Relaxed structures: SrMnF5

In SrMnF5, one F atom in 20 (site 1 of 3) was replaced by O, S or Br. All runs used one cell of 28 atoms, in which the atoms and the lattice relaxed.

SrMnF5 (C2/c), spin-polarized, not the ground state, relaxed in r2SCAN:
{"group": "C2/c", "cell": {"a": 9.346, "b": 6.567, "c": 8.15, "beta": 115.9}, "sites": [["F", "4e", 0, 0.0765, 0.25], ["F", "8f", 0.0068, 0.289, 0.972], ["F", "8f", 0.2159, 0.0106, 0.6095], ["Mn", "4a", 0, 0, 0], ["Sr", "4e", 0, 0.4529, 0.25]]}

SrMnF5 (C2/c), spin-polarized, not the ground state, relaxed in PBEsol:
{"group": "C2/c", "cell": {"a": 9.315, "b": 6.523, "c": 8.166, "beta": 116.0}, "sites": [["F", "4e", 0, 0.0787, 0.25], ["F", "8f", 0.0059, 0.29, 0.972], ["F", "8f", 0.2164, 0.0094, 0.6094], ["Mn", "4a", 0, 0, 0], ["Sr", "4e", 0, 0.4529, 0.25]]}

SrMnF5 (C2/c), spin-polarized, not the ground state, relaxed in HSE06:
{"group": "C2/c", "cell": {"a": 9.368, "b": 6.565, "c": 8.219, "beta": 116.07}, "sites": [["F", "4e", 0, 0.0789, 0.25], ["F", "8f", 0.0063, 0.2865, 0.9718], ["F", "8f", 0.2158, 0.01, 0.6093], ["Mn", "4a", 0, 0, 0], ["Sr", "4e", 0, 0.4543, 0.25]]}

O substituting for F (site 1 of 3) in SrMnF5 (C2/c), 1 in 20, spin-polarized, not the ground state, relaxed in r2SCAN:
28
Lattice="0.0002 -6.5638 -0.0008 1.1489 3.2827 7.2067 -9.3009 0.0003 -0.0896" pbc="T T T"
Mn -4.669 -3.261 0.001
F -0.175 -4.73 0.176
F -4.833 -1.372 0.18
F -7.664 0.064 0.666
F -3.04 -3.179 0.802
F -0.836 -0.461 1.666
Sr -0.85 -2.942 1.758
Sr -5.555 0.34 1.768
F -5.572 -3.745 1.855
F -3.367 0.106 2.728
F -8.044 -3.214 2.773
F -1.57 -4.654 3.346
F -6.228 -1.447 3.352
Mn -1.735 0.022 3.523
Mn -6.475 -3.288 3.689
F -1.926 -1.865 3.735
F -6.599 1.384 3.783
F -0.105 -0.079 4.318
F -4.805 -3.38 4.4
O -7.282 -2.945 5.324
Sr -7.279 -0.378 5.322
Sr -2.628 -3.581 5.365
F -2.624 0.511 5.368
F -0.452 -3.378 6.331
F -5.147 -0.075 6.408
F -7.962 1.386 6.86
Mn -8.083 -3.287 6.954
F -3.331 -1.866 6.995

O substituting for F (site 1 of 3) in SrMnF5 (C2/c), 1 in 20, spin-polarized, not the ground state, relaxed in PBEsol:
28
Lattice="0.0001 -6.5251 0.0001 1.1358 3.2624 7.205 -9.2656 0.0002 -0.0783" pbc="T T T"
Mn -4.652 -3.241 0.012
F -0.167 -4.69 0.173
F -4.809 -1.361 0.19
F -7.626 0.057 0.665
F -3.023 -3.165 0.805
F -0.829 -0.466 1.657
Sr -0.845 -2.921 1.754
Sr -5.541 0.341 1.78
F -5.556 -3.728 1.877
F -3.361 0.103 2.727
F -8.024 -3.198 2.791
F -1.572 -4.624 3.347
F -6.212 -1.428 3.364
Mn -1.734 0.021 3.522
Mn -6.456 -3.27 3.702
F -1.921 -1.857 3.731
F -6.576 1.361 3.793
F -0.109 -0.079 4.317
F -4.791 -3.358 4.417
O -7.256 -2.926 5.33
Sr -7.258 -0.384 5.33
Sr -2.624 -3.561 5.37
F -2.625 0.525 5.369
F -0.459 -3.351 6.323
F -5.142 -0.074 6.424
F -7.945 1.36 6.865
Mn -8.059 -3.27 6.959
F -3.333 -1.857 7.006

S substituting for F (site 1 of 3) in SrMnF5 (C2/c), 1 in 20, spin-polarized, not the ground state, relaxed in r2SCAN:
28
Lattice="-0.0355 -6.5123 0.0021 0.8141 3.2604 7.0309 -9.5027 -0.0512 0.3727" pbc="T T T"
Mn -0.045 -0.009 0.148
F -0.263 -4.688 0.344
F -4.814 -1.388 0.416
F -3.316 -3.367 1.247
F -1.475 -0.458 1.543
F -6.14 -3.725 1.73
Sr -5.937 0.279 1.81
Sr -1.067 -2.927 1.914
F -8.391 -0.135 1.908
F -3.789 0.224 2.997
F -8.409 -3.108 3.293
F -1.814 -4.656 3.455
F -6.483 -1.419 3.59
Mn -2.089 0.006 3.591
Mn -6.654 -3.273 3.736
F -2.325 -1.85 3.779
F -6.846 1.368 3.842
F -4.892 -3.446 4.113
F -0.358 -0.233 4.148
Sr -2.924 -3.577 5.457
Sr -7.697 -0.158 5.562
F -2.672 0.482 5.571
F -0.568 -3.226 5.92
F -5.378 0.106 6.088
S -7.016 -3.059 6.165
F -3.843 -1.889 6.958
Mn -3.949 -0.01 7.196
F -8.657 1.323 7.359

S substituting for F (site 1 of 3) in SrMnF5 (C2/c), 1 in 20, spin-polarized, not the ground state, relaxed in PBEsol:
28
Lattice="-0.0363 -6.4351 -0.0042 0.9698 3.2279 7.4029 -9.333 -0.0525 0.1631" pbc="T T T"
Mn -0.056 -0.011 0.129
F -0.23 -4.602 0.306
F -4.769 -1.348 0.29
F -3.161 -3.272 1.031
F -8.006 -0.087 1.466
F -5.879 -3.687 1.788
F -1.237 -0.47 1.78
Sr -5.659 0.282 1.86
Sr -0.993 -2.92 1.962
F -3.607 0.1 3.101
F -8.187 -3.16 3.156
F -1.775 -4.567 3.579
F -6.342 -1.404 3.573
Mn -6.474 -3.242 3.75
Mn -1.919 0.008 3.759
F -6.585 1.322 3.872
F -2.057 -1.851 3.97
F -4.709 -3.353 4.15
F -0.214 -0.083 4.396
Sr -2.835 -3.513 5.617
Sr -7.456 -0.107 5.683
F -2.63 0.5 5.711
S -6.976 -3.047 5.975
F -0.635 -3.228 6.522
F -5.249 0.073 6.5
F -3.633 -1.864 7.249
Mn -3.721 0.007 7.469
F -8.341 1.279 7.539

S substituting for F (site 1 of 3) in SrMnF5 (C2/c), 1 in 20, spin-polarized, not the ground state, relaxed in HSE06:
28
Lattice="-0.0468 -6.5363 0.0025 0.899 3.273 7.277 -9.4751 -0.0682 0.2755" pbc="T T T"
Mn -0.053 -0.032 0.182
F -4.833 -1.401 0.331
F -0.317 -4.752 0.361
F -3.222 -3.32 1.054
F -1.374 -0.517 1.687
F -5.969 -3.777 1.779
F -8.287 -0.114 1.769
Sr -5.854 0.268 1.82
Sr -1.044 -2.981 1.953
F -3.725 0.114 3.027
F -8.362 -3.193 3.26
F -1.863 -4.679 3.515
F -6.494 -1.436 3.619
Mn -2.039 -0.001 3.694
Mn -6.615 -3.293 3.756
F -2.185 -1.865 3.911
F -6.739 1.37 3.895
F -4.872 -3.391 4.261
F -0.325 -0.118 4.334
Sr -2.884 -3.574 5.579
Sr -7.622 -0.131 5.63
F -2.738 0.505 5.632
F -0.557 -3.322 6.259
S -6.957 -3.034 6.273
F -5.38 0.064 6.392
F -3.735 -1.881 7.143
Mn -3.858 -0.006 7.372
F -8.49 1.309 7.538

Br substituting for F (site 1 of 3) in SrMnF5 (C2/c), 1 in 20, spin-polarized, not the ground state, relaxed in r2SCAN:
28
Lattice="0 -6.5134 0 0.8514 3.2567 7.7023 -9.4376 0 0.3074" pbc="T T T"
F -4.862 -1.373 0.236
F -9.404 -1.893 0.405
Mn -0.196 -0.022 0.421
F -0.387 -4.709 0.58
F -3.098 -3.214 0.903
F -7.966 0.051 1.462
F -5.644 -3.808 1.821
Sr -5.615 0.261 1.928
Sr -1.037 -2.995 2.153
F -1.009 -0.551 2.261
F -8.124 -3.206 2.927
F -3.554 0.043 3.178
F -6.266 -1.452 3.501
Mn -6.457 -3.279 3.661
F -1.791 -4.63 3.846
F -6.686 1.363 3.984
Mn -1.969 -0.004 4.058
F -2.079 -1.891 4.272
F -4.813 -3.413 4.45
F -0.354 -0.008 4.911
Sr -2.901 -3.55 5.892
F -2.901 0.496 5.892
Br -7.619 -2.834 6.046
Sr -7.619 0.341 6.046
F -5.447 -0.008 6.873
F -0.988 -3.413 7.334
F -3.722 -1.891 7.512
Mn -3.832 -0.004 7.726

Br substituting for F (site 1 of 3) in SrMnF5 (C2/c), 1 in 20, spin-polarized, not the ground state, relaxed in PBEsol:
28
Lattice="0 -6.4733 0 0.8459 3.2366 7.7089 -9.405 0 0.3108" pbc="T T T"
F -4.835 -1.357 0.247
F -9.371 -1.894 0.39
Mn -0.185 -0.027 0.398
F -0.378 -4.685 0.588
F -3.085 -3.201 0.906
F -7.922 0.036 1.434
F -5.624 -3.804 1.847
Sr -5.596 0.258 1.94
Sr -1.035 -2.978 2.147
F -1.007 -0.567 2.24
F -8.114 -3.201 2.965
F -3.546 0.035 3.182
F -6.253 -1.448 3.499
Mn -6.446 -3.264 3.69
F -1.796 -4.594 3.841
F -6.665 1.343 4.008
Mn -1.959 -0.001 4.054
F -2.064 -1.879 4.275
F -4.811 -3.384 4.49
F -0.34 0.005 4.893
Sr -2.892 -3.526 5.898
F -2.892 0.513 5.898
Br -7.595 -2.792 6.054
Sr -7.595 0.355 6.054
F -5.445 0.005 6.903
F -0.974 -3.384 7.306
F -3.721 -1.879 7.521
Mn -3.826 -0.001 7.743

Br substituting for F (site 1 of 3) in SrMnF5 (C2/c), 1 in 20, spin-polarized, not the ground state, relaxed in HSE06:
28
Lattice="0 -6.5454 0 0.8437 3.2727 7.7522 -9.4562 0 0.3209" pbc="T T T"
F -4.865 -1.396 0.254
F -9.421 -1.892 0.407
Mn -0.197 -0.035 0.425
F -0.407 -4.772 0.636
F -3.112 -3.231 0.915
F -7.975 0.037 1.452
F -5.653 -3.856 1.851
Sr -5.627 0.251 1.952
Sr -1.043 -3.022 2.165
F -1.017 -0.583 2.265
F -8.152 -3.235 2.986
F -3.559 0.042 3.202
F -6.263 -1.5 3.48
Mn -6.473 -3.308 3.692
F -1.805 -4.669 3.863
F -6.706 1.381 4.031
Mn -1.974 0.002 4.084
F -2.086 -1.868 4.319
F -4.842 -3.432 4.51
F -0.35 0.014 4.924
Sr -2.913 -3.555 5.935
F -2.913 0.523 5.935
Br -7.641 -2.803 6.095
Sr -7.641 0.372 6.095
F -5.477 0.014 6.945
F -0.985 -3.432 7.359
F -3.74 -1.868 7.55
Mn -3.853 0.002 7.785
